Relaxed surfaces of As3Al3Be2I4 (C2221)

Miller indices refer to the conventional cell with roughly a = 5.5 Å, b = 41.0 Å, c = 5.5 Å. A slab's termination, or an adsorbate's site, needn't be the most stable one. Unless it was free, the lattice is the bulk crystal's, which may come from another functional.

A (010) slab (6 Al, 6 As, 4 Be and 8 I atoms), relaxed in r2SCAN+rVV10 with the first 10 atoms held:
24
Lattice="5.5489 0 0 0 5.516 0 0 0 31.6004" pbc="T T F"
As 1.404 0 12.847
As 4.145 2.758 12.847
Al 0 1.379 14.26
Al 2.774 4.137 14.281
As 1.298 2.84 15.708
As 4.251 5.434 15.708
Al 2.774 1.379 16.897
Be 0 4.137 16.95
I 4.21 2.81 18.554
I 1.339 5.464 18.554
I 1.34 0.049 7.034
I 4.209 2.709 7.034
Be 0 1.379 8.687
Al 2.774 4.137 8.718
As 4.245 0.076 9.939
As 1.303 2.682 9.939
Al 2.774 1.379 11.387
Al 0 4.137 11.409
I 4.16 0.002 21.782
I 1.389 2.756 21.782
Be 0 1.379 23.239
Be 2.774 4.137 23.239
I 1.387 0 24.695
I 4.162 2.758 24.695

A (010) slab (12 Al, 12 As, 8 Be and 16 I atoms), relaxed in r2SCAN+rVV10 with the first 26 atoms held:
48
Lattice="5.5489 0 0 0 5.516 0 0 0 51.9769" pbc="T T F"
As 1.298 2.84 15.708
As 4.251 5.434 15.708
Al 2.774 1.379 16.897
Be 0 4.137 16.95
I 4.21 2.81 18.554
I 1.339 5.464 18.554
I 4.159 0.003 21.61
I 1.39 2.755 21.61
Be 0 1.379 23.035
Be 2.774 4.137 23.035
I 4.165 2.761 24.46
I 1.384 5.513 24.46
I 4.113 0.052 27.517
I 1.436 2.706 27.517
Be 2.774 1.379 29.12
Al 0 4.137 29.173
As 1.477 0.082 30.362
As 4.072 2.676 30.362
Al 0 1.379 31.789
Al 2.774 4.137 31.81
As 4.179 0 33.223
As 1.37 2.758 33.223
Al 2.774 1.379 34.636
Al 0 4.137 34.658
As 4.072 2.84 36.085
As 1.477 5.434 36.085
I 1.34 0.05 6.99
I 4.209 2.708 6.99
Be 0 1.379 8.644
Al 2.774 4.137 8.673
As 4.245 0.076 9.895
As 1.304 2.682 9.895
Al 2.774 1.379 11.344
Al 0 4.137 11.366
As 1.403 0.001 12.8
As 4.146 2.757 12.8
Al 0 1.379 14.236
Al 2.774 4.137 14.256
Al 0 1.379 37.299
Be 2.774 4.137 37.347
I 1.432 2.805 38.989
I 4.117 5.469 38.989
I 1.386 0.002 42.196
I 4.163 2.756 42.196
Be 2.774 1.379 43.653
Be 0 4.137 43.653
I 4.161 0 45.109
I 1.388 2.758 45.109
